Relaxed structures: P-3m1 Tm2O2S(0001) on I-42d CuGaS2(101)

8 cells of Tm2O2S(0001) on 3 of CuGaS2(101), with [1-100] along [11-1]; the film is strained by +0.4% and −2.2% in the plane and +0.8% along its normal. The learned potential PET-MAD placed the film on the substrate, for up to three pairs of terminations. DFT then relaxed up to 6 Å on each side of the interface, with the rest of the substrate held and the rest of the film rigid, and the same atoms of each slab alone.

The interface (30 Cu, 30 Ga, 48 O, 84 S and 48 Tm atoms), relaxed in r2SCAN+rVV10:
240
Lattice="-2.6528 5.8653 0 -13.2638 -5.8653 0 0 0 57.6" pbc="T T F"
S -14.59 -0.834 7.21
S -9.284 -0.834 7.21
S -3.979 -0.834 7.21
S -11.998 -3.13 8.197
S -9.345 2.735 8.197
S -4.04 2.735 8.197
Ga -13.644 0.771 8.336
Ga -8.339 0.771 8.336
Ga -3.034 0.771 8.336
Ga -10.619 -1.472 8.89
Ga -5.313 -1.472 8.89
Ga -2.661 4.394 8.89
S -11.863 0.371 9.618
S -6.557 0.371 9.618
S -1.252 0.371 9.618
Cu -13.165 -3.69 10.079
Cu -10.512 2.175 10.079
Cu -5.207 2.175 10.079
S -14.603 -1.992 10.72
S -9.297 -1.992 10.72
S -6.644 3.873 10.72
Cu -13.297 -0.219 11.301
Cu -7.991 -0.219 11.301
Cu -2.686 -0.22 11.301
S -11.937 -4.296 11.913
S -9.284 1.569 11.913
S -3.979 1.569 11.913
Ga -10.611 -2.533 12.502
Ga -7.958 3.332 12.502
Ga -2.653 3.332 12.502
S -11.94 -0.767 13.094
S -6.634 -0.767 13.094
S -3.982 5.098 13.094
Ga -13.264 -4.866 13.685
Ga -10.611 0.999 13.685
Ga -5.306 0.999 13.685
S -9.285 -3.099 14.279
S -6.632 2.767 14.279
S -1.326 2.767 14.279
Cu -13.264 -1.333 14.868
Cu -7.958 -1.333 14.868
Cu -5.306 4.532 14.868
S -14.588 0.433 15.46
S -9.282 0.433 15.46
S -3.977 0.433 15.46
Cu -10.611 -3.666 16.051
Cu -7.958 2.199 16.051
Cu -2.653 2.199 16.051
S -11.937 -1.901 16.64
S -6.632 -1.901 16.64
S -3.979 3.964 16.64
Ga -10.611 -0.134 17.234
Ga -5.306 -0.134 17.234
Ga -2.653 5.732 17.234
S -11.94 1.633 17.826
S -6.634 1.633 17.826
S -1.329 1.633 17.826
Ga -13.264 -2.466 18.417
Ga -7.958 -2.466 18.417
Ga -5.306 3.399 18.417
S -14.59 -0.699 19.011
S -9.285 -0.699 19.011
S -3.979 -0.699 19.011
Cu -13.264 1.066 19.6
Cu -7.958 1.066 19.6
Cu -2.653 1.066 19.6
S -11.935 -3.033 20.191
S -9.282 2.832 20.191
S -3.977 2.832 20.191
Cu -10.611 -1.267 20.783
Cu -5.306 -1.267 20.783
Cu -2.653 4.599 20.783
S -11.937 0.499 21.372
S -6.632 0.499 21.372
S -1.326 0.499 21.372
Ga -13.264 -3.599 21.966
Ga -10.611 2.266 21.966
Ga -5.306 2.266 21.966
S -14.593 -1.833 22.557
S -9.287 -1.833 22.557
S -6.634 4.032 22.557
Ga -13.264 -0.067 23.149
Ga -7.958 -0.067 23.149
Ga -2.653 -0.067 23.149
S -11.937 -4.165 23.742
S -9.285 1.701 23.742
S -3.979 1.701 23.742
Cu -10.611 -2.4 24.332
Cu -7.958 3.466 24.332
Cu -2.653 3.466 24.332
S -11.929 -0.642 24.913
S -6.63 -0.636 24.949
S -3.974 5.234 24.934
Cu -13.296 -4.701 25.513
Cu -10.594 1.108 25.528
Cu -5.275 1.11 25.545
S -9.25 -2.953 26.047
S -6.615 2.89 26.08
S -1.363 2.919 26.134
Ga -13.278 -1.19 26.685
Ga -7.95 -1.224 26.741
Ga -5.277 4.619 26.722
S -11.864 -5.226 27.208
S -3.932 0.538 27.306
S -9.263 0.571 27.3
Ga -10.543 -3.426 27.854
Ga -7.902 2.345 27.885
Ga -2.584 2.287 27.989
S -11.924 -1.672 28.474
S -6.661 -1.846 28.569
Cu -0.181 0.086 28.591
S -3.98 4.046 28.566
Cu -5.583 0.106 28.683
Cu -10.921 0.357 28.759
S -1.325 1.613 29.691
S -6.783 1.682 29.682
S -9.576 -4.004 29.753
Cu -13.008 -2.724 30.037
Cu -7.53 -3.293 30.137
Cu -5.465 3.474 30.077
O -9.335 2.34 31.926
O -12.873 -2.795 32.008
O -5.918 3.839 31.968
O -9.599 -1.321 32.069
O -6.269 0.068 32.113
O -2.624 5.233 32.057
O -3.07 1.6 32.16
O -12.59 0.754 32.253
Tm -0.921 1.301 32.506
Tm -7.173 2.03 32.462
Tm -10.753 -3.104 32.581
Tm -7.525 -1.571 32.693
Tm -13.828 -0.874 32.744
Tm -4.212 -0.111 32.72
Tm -10.506 0.552 32.683
Tm -3.825 3.544 32.71
S -12.073 -4.76 34.484
S -8.714 -3.309 34.493
S -5.399 -1.891 34.465
S -11.686 -1.161 34.516
S -2.087 -0.373 34.489
S -8.39 0.393 34.465
S -5.124 1.839 34.491
S -1.747 3.257 34.499
Tm -12.922 -2.83 36.344
Tm -9.613 -1.358 36.34
Tm -6.297 0.115 36.334
Tm -12.598 0.838 36.333
Tm -2.983 1.577 36.34
Tm -9.279 2.312 36.341
Tm -5.966 3.773 36.338
Tm -2.647 5.247 36.338
O -10.817 -3.091 36.918
O -7.507 -1.612 36.905
O -13.812 -0.885 36.91
O -4.2 -0.152 36.904
O -10.492 0.582 36.909
O -0.885 1.311 36.918
O -7.181 2.045 36.918
O -3.863 3.515 36.909
O -12.929 -2.806 38.585
O -9.613 -1.339 38.585
O -6.297 0.127 38.585
O -12.598 0.86 38.585
O -2.981 1.593 38.585
O -9.282 2.326 38.585
O -5.966 3.793 38.585
O -2.65 5.259 38.585
Tm -10.828 -3.068 39.163
Tm -7.512 -1.602 39.163
Tm -13.812 -0.869 39.163
Tm -4.196 -0.136 39.163
Tm -10.496 0.597 39.163
Tm -0.88 1.331 39.163
Tm -7.181 2.064 39.163
Tm -3.865 3.53 39.163
S -12.044 -4.777 41.011
S -8.728 -3.311 41.011
S -5.412 -1.845 41.011
S -11.713 -1.111 41.011
S -2.096 -0.378 41.011
S -8.397 0.355 41.011
S -5.081 1.821 41.011
S -1.765 3.287 41.011
Tm -12.929 -2.82 42.86
Tm -9.613 -1.354 42.86
Tm -6.297 0.112 42.86
Tm -12.597 0.846 42.86
Tm -2.981 1.579 42.86
Tm -9.281 2.312 42.86
Tm -5.965 3.778 42.86
Tm -2.649 5.245 42.86
O -10.827 -3.083 43.438
O -7.511 -1.617 43.438
O -13.812 -0.884 43.438
O -4.195 -0.15 43.438
O -10.496 0.583 43.438
O -0.879 1.316 43.438
O -7.18 2.049 43.438
O -3.864 3.515 43.438
O -12.929 -2.806 45.111
O -9.613 -1.339 45.111
O -6.297 0.127 45.111
O -12.598 0.86 45.111
O -2.981 1.593 45.111
O -9.282 2.326 45.111
O -5.966 3.793 45.111
O -2.65 5.259 45.111
Tm -10.825 -3.068 45.744
Tm -7.509 -1.602 45.744
Tm -13.809 -0.869 45.744
Tm -4.193 -0.136 45.744
Tm -10.493 0.598 45.744
Tm -0.877 1.331 45.744
Tm -7.177 2.064 45.744
Tm -3.861 3.53 45.744
S -12.043 -4.78 47.64
S -8.727 -3.313 47.64
S -5.411 -1.847 47.64
S -11.712 -1.114 47.64
S -2.095 -0.381 47.64
S -8.396 0.352 47.64
S -5.08 1.819 47.64
S -1.764 3.285 47.64
Tm -12.928 -2.818 49.548
Tm -9.612 -1.352 49.548
Tm -6.296 0.114 49.548
Tm -12.597 0.848 49.548
Tm -2.98 1.581 49.548
Tm -9.281 2.314 49.548
Tm -5.965 3.78 49.548
Tm -2.649 5.247 49.548
O -10.828 -3.078 50.185
O -7.512 -1.612 50.185
O -13.812 -0.879 50.185
O -4.196 -0.146 50.185
O -10.496 0.588 50.185
O -0.88 1.321 50.185
O -7.181 2.054 50.185
O -3.865 3.52 50.185

The strained slab of P-3m1 Tm2O2S(0001) alone (48 O, 24 S and 48 Tm atoms), relaxed in r2SCAN+rVV10:
120
Lattice="-2.6528 5.8653 0 -13.2638 -5.8653 0 0 0 32" pbc="T T F"
O -12.928 -2.822 7.044
O -9.612 -1.356 7.044
O -6.296 0.11 7.044
O -12.596 0.843 7.044
O -2.98 1.577 7.044
O -9.28 2.31 7.044
O -5.964 3.776 7.044
O -2.648 5.242 7.044
Tm -10.827 -3.077 7.646
Tm -7.511 -1.611 7.646
Tm -13.812 -0.878 7.646
Tm -4.195 -0.145 7.646
Tm -10.496 0.589 7.646
Tm -0.879 1.322 7.646
Tm -7.18 2.055 7.646
Tm -3.864 3.521 7.646
S -12.043 -4.785 9.494
S -8.728 -3.319 9.494
S -5.412 -1.853 9.494
S -11.712 -1.12 9.494
S -2.096 -0.386 9.494
S -8.396 0.347 9.494
S -5.08 1.813 9.494
S -1.764 3.28 9.494
Tm -12.928 -2.826 11.346
Tm -9.613 -1.36 11.346
Tm -6.297 0.106 11.346
Tm -12.597 0.84 11.346
Tm -2.981 1.573 11.346
Tm -9.281 2.306 11.346
Tm -5.965 3.772 11.346
Tm -2.649 5.239 11.346
O -10.827 -3.088 11.922
O -7.511 -1.621 11.922
O -13.811 -0.888 11.922
O -4.195 -0.155 11.922
O -10.495 0.578 11.922
O -0.879 1.311 11.922
O -7.179 2.044 11.922
O -3.863 3.511 11.922
O -12.929 -2.809 13.6
O -9.614 -1.343 13.6
O -6.298 0.123 13.6
O -12.598 0.857 13.6
O -2.982 1.59 13.6
O -9.282 2.323 13.6
O -5.966 3.789 13.6
O -2.65 5.256 13.6
Tm -10.828 -3.072 14.178
Tm -7.512 -1.605 14.178
Tm -13.813 -0.872 14.178
Tm -4.196 -0.139 14.178
Tm -10.497 0.594 14.178
Tm -0.88 1.327 14.178
Tm -7.181 2.061 14.178
Tm -3.865 3.527 14.178
S -12.045 -4.781 16.026
S -8.729 -3.314 16.026
S -5.413 -1.848 16.026
S -11.713 -1.115 16.026
S -2.097 -0.382 16.026
S -8.397 0.352 16.026
S -5.081 1.818 16.026
S -1.765 3.284 16.026
Tm -12.929 -2.824 17.875
Tm -9.613 -1.357 17.875
Tm -6.297 0.109 17.875
Tm -12.597 0.842 17.875
Tm -2.981 1.575 17.875
Tm -9.281 2.309 17.875
Tm -5.965 3.775 17.875
Tm -2.65 5.241 17.875
O -10.828 -3.086 18.453
O -7.512 -1.62 18.453
O -13.812 -0.887 18.453
O -4.196 -0.154 18.453
O -10.496 0.579 18.453
O -0.88 1.313 18.453
O -7.18 2.046 18.453
O -3.864 3.512 18.453
O -12.929 -2.809 20.126
O -9.614 -1.343 20.126
O -6.298 0.123 20.126
O -12.598 0.857 20.126
O -2.982 1.59 20.126
O -9.282 2.323 20.126
O -5.966 3.789 20.126
O -2.65 5.256 20.126
Tm -10.825 -3.072 20.759
Tm -7.509 -1.605 20.759
Tm -13.809 -0.872 20.759
Tm -4.193 -0.139 20.759
Tm -10.493 0.594 20.759
Tm -0.877 1.327 20.759
Tm -7.178 2.061 20.759
Tm -3.862 3.527 20.759
S -12.044 -4.783 22.655
S -8.728 -3.317 22.655
S -5.412 -1.85 22.655
S -11.712 -1.117 22.655
S -2.096 -0.384 22.655
S -8.396 0.349 22.655
S -5.08 1.815 22.655
S -1.764 3.282 22.655
Tm -12.928 -2.822 24.563
Tm -9.613 -1.355 24.563
Tm -6.297 0.111 24.563
Tm -12.597 0.844 24.563
Tm -2.981 1.577 24.563
Tm -9.281 2.311 24.563
Tm -5.965 3.777 24.563
Tm -2.649 5.243 24.563
O -10.828 -3.082 25.201
O -7.512 -1.615 25.201
O -13.813 -0.882 25.201
O -4.197 -0.149 25.201
O -10.497 0.584 25.201
O -0.88 1.317 25.201
O -7.181 2.051 25.201
O -3.865 3.517 25.201

The interface (30 Cu, 30 Ga, 48 O, 84 S and 48 Tm atoms), relaxed in r2SCAN+rVV10:
240
Lattice="-2.6528 5.8653 0 -13.2638 -5.8653 0 0 0 56" pbc="T T F"
S -12.258 1.563 6.55
S -6.952 1.563 6.55
S -1.647 1.563 6.55
Cu -13.337 -5.598 7.104
Cu -10.684 0.267 7.104
Cu -5.378 0.267 7.104
Cu -13.569 -3.011 7.756
Cu -8.263 -3.011 7.756
Cu -5.611 2.854 7.756
S -14.495 -0.915 8.056
S -9.19 -0.915 8.056
S -3.884 -0.915 8.056
Ga -13.179 0.956 8.507
Ga -7.873 0.956 8.507
Ga -2.568 0.956 8.507
S -11.903 -3.18 9.213
S -9.251 2.685 9.213
S -3.945 2.685 9.213
Ga -10.619 -1.379 9.802
Ga -5.313 -1.379 9.802
Ga -2.66 4.486 9.802
S -11.946 0.38 10.386
S -6.64 0.38 10.386
S -1.335 0.38 10.386
Cu -13.263 -3.727 10.964
Cu -10.61 2.138 10.964
Cu -5.305 2.138 10.964
S -14.588 -1.967 11.563
S -9.282 -1.967 11.563
S -6.629 3.899 11.563
Cu -13.264 -0.2 12.155
Cu -7.958 -0.2 12.155
Cu -2.653 -0.2 12.155
S -11.937 -4.301 12.744
S -9.285 1.565 12.744
S -3.979 1.565 12.744
Ga -10.611 -2.533 13.337
Ga -7.958 3.332 13.337
Ga -2.653 3.332 13.337
S -11.94 -0.767 13.929
S -6.634 -0.767 13.929
S -3.982 5.098 13.929
Ga -13.264 -4.866 14.52
Ga -10.611 0.999 14.52
Ga -5.306 0.999 14.52
S -9.285 -3.099 15.114
S -6.632 2.767 15.114
S -1.326 2.767 15.114
Cu -13.264 -1.333 15.703
Cu -7.958 -1.333 15.703
Cu -5.306 4.532 15.703
S -14.588 0.433 16.295
S -9.282 0.433 16.295
S -3.977 0.433 16.295
Cu -10.611 -3.666 16.886
Cu -7.958 2.199 16.886
Cu -2.653 2.199 16.886
S -11.937 -1.901 17.476
S -6.632 -1.901 17.476
S -3.979 3.964 17.476
Ga -10.611 -0.134 18.069
Ga -5.306 -0.134 18.069
Ga -2.653 5.732 18.069
S -11.94 1.633 18.661
S -6.634 1.633 18.661
S -1.329 1.633 18.661
Ga -13.264 -2.466 19.252
Ga -7.958 -2.466 19.252
Ga -5.306 3.399 19.252
S -14.59 -0.699 19.846
S -9.285 -0.699 19.846
S -3.979 -0.699 19.846
Cu -13.264 1.066 20.435
Cu -7.958 1.066 20.435
Cu -2.653 1.066 20.435
S -11.935 -3.033 21.027
S -9.282 2.832 21.027
S -3.977 2.832 21.027
Cu -10.611 -1.267 21.618
Cu -5.306 -1.267 21.618
Cu -2.653 4.599 21.618
S -11.937 0.499 22.208
S -6.632 0.499 22.208
S -1.326 0.499 22.208
Ga -13.264 -3.599 22.801
Ga -10.611 2.266 22.801
Ga -5.306 2.266 22.801
S -14.593 -1.833 23.393
S -9.287 -1.833 23.393
S -6.634 4.032 23.393
Ga -7.98 -0.056 23.937
Ga -13.268 -0.056 23.989
Ga -2.614 -0.083 24.002
S -11.942 -4.156 24.604
S -9.299 1.693 24.578
S -3.921 1.704 24.558
Cu -10.571 -2.407 25.233
Cu -7.992 3.484 25.17
Cu -2.566 3.441 25.262
S -11.942 -0.629 25.745
S -6.688 -0.608 25.7
S -3.923 5.237 25.782
Cu -5.211 1.031 26.298
Cu -13.208 -4.729 26.44
Cu -10.594 1.131 26.384
S -6.472 2.883 26.753
S -9.252 -3.004 27.039
S -1.307 2.867 27.128
Ga -8.077 -1.074 27.478
Ga -2.689 -1.111 27.506
Ga -13.239 -1.183 27.574
Ga -8.262 2.59 27.988
S -4.024 0.558 28.177
S -14.594 0.527 28.255
S -9.305 0.675 28.279
Ga -2.796 2.326 28.822
Ga -10.608 -3.613 28.858
S -6.384 -1.443 28.898
S -11.522 -1.513 28.978
S -4.221 3.99 29.311
O -10.174 -4.137 30.7
O -2.617 2.086 30.711
O -6.605 0.879 31.079
O -13.209 -2.188 31.246
O -3.708 -1.424 31.193
O -9.766 -0.733 31.228
O -0.147 0.062 31.243
O -6.9 -2.962 31.293
Tm -11.882 -0.525 31.541
Tm -5.745 -1.122 31.627
Tm -2.257 0.158 31.649
Tm -5.452 2.558 31.59
Tm -12.333 -4.088 31.738
Tm -1.958 3.985 31.732
Tm -8.918 -2.612 31.806
Tm -8.654 1.032 31.756
S -11.064 -2.403 33.536
S -13.987 -0.157 33.509
S -4.41 0.598 33.453
S -10.791 1.231 33.541
S -4.084 4.131 33.489
S -7.727 -0.906 33.59
S -1.135 1.981 33.56
S -7.403 2.74 33.565
Tm -10.17 -4.359 35.388
Tm -6.851 -2.885 35.378
Tm -13.158 -2.158 35.377
Tm -3.545 -1.425 35.366
Tm -9.842 -0.688 35.388
Tm -0.221 0.047 35.37
Tm -6.518 0.793 35.375
Tm -3.206 2.233 35.374
O -2.322 0.291 35.944
O -1.995 3.978 35.943
O -12.278 -4.096 35.956
O -8.957 -2.627 35.958
O -5.63 -1.151 35.952
O -11.945 -0.437 35.965
O -8.63 1.041 35.958
O -5.3 2.516 35.959
O -10.169 -4.372 37.623
O -6.853 -2.906 37.623
O -13.154 -2.173 37.623
O -3.537 -1.44 37.623
O -9.838 -0.707 37.623
O -0.221 0.027 37.623
O -6.522 0.76 37.623
O -3.206 2.226 37.623
Tm -12.27 -4.11 38.202
Tm -8.954 -2.643 38.202
Tm -5.638 -1.177 38.202
Tm -11.939 -0.444 38.202
Tm -2.322 0.289 38.202
Tm -8.623 1.022 38.202
Tm -5.307 2.489 38.202
Tm -1.991 3.955 38.202
S -11.054 -2.401 40.049
S -7.738 -0.935 40.049
S -14.039 -0.201 40.049
S -4.422 0.532 40.049
S -10.723 1.265 40.049
S -1.106 1.998 40.049
S -7.407 2.731 40.049
S -4.091 4.198 40.049
Tm -10.17 -4.358 41.898
Tm -6.854 -2.892 41.898
Tm -13.154 -2.158 41.898
Tm -3.538 -1.425 41.898
Tm -9.838 -0.692 41.898
Tm -0.222 0.041 41.898
Tm -6.522 0.774 41.898
Tm -3.206 2.241 41.898
O -12.271 -4.095 42.477
O -8.955 -2.629 42.477
O -5.639 -1.162 42.477
O -11.94 -0.429 42.477
O -2.323 0.304 42.477
O -8.624 1.037 42.477
O -5.308 2.503 42.477
O -1.992 3.97 42.477
O -10.169 -4.372 44.149
O -6.853 -2.906 44.149
O -13.154 -2.173 44.149
O -3.537 -1.44 44.149
O -9.838 -0.707 44.149
O -0.221 0.027 44.149
O -6.522 0.76 44.149
O -3.206 2.226 44.149
Tm -12.274 -4.11 44.782
Tm -8.958 -2.644 44.782
Tm -5.642 -1.177 44.782
Tm -11.942 -0.444 44.782
Tm -2.326 0.289 44.782
Tm -8.626 1.022 44.782
Tm -5.31 2.489 44.782
Tm -1.994 3.955 44.782
S -11.055 -2.398 46.679
S -7.739 -0.932 46.679
S -14.04 -0.199 46.679
S -4.423 0.534 46.679
S -10.723 1.267 46.679
S -1.107 2 46.679
S -7.408 2.734 46.679
S -4.092 4.2 46.679
Tm -10.17 -4.36 48.586
Tm -6.854 -2.894 48.586
Tm -13.155 -2.16 48.586
Tm -3.538 -1.427 48.586
Tm -9.839 -0.694 48.586
Tm -0.222 0.039 48.586
Tm -6.523 0.772 48.586
Tm -3.207 2.239 48.586
O -12.27 -4.1 49.224
O -8.954 -2.634 49.224
O -5.638 -1.167 49.224
O -11.939 -0.434 49.224
O -2.322 0.299 49.224
O -8.623 1.032 49.224
O -5.307 2.498 49.224
O -1.991 3.965 49.224
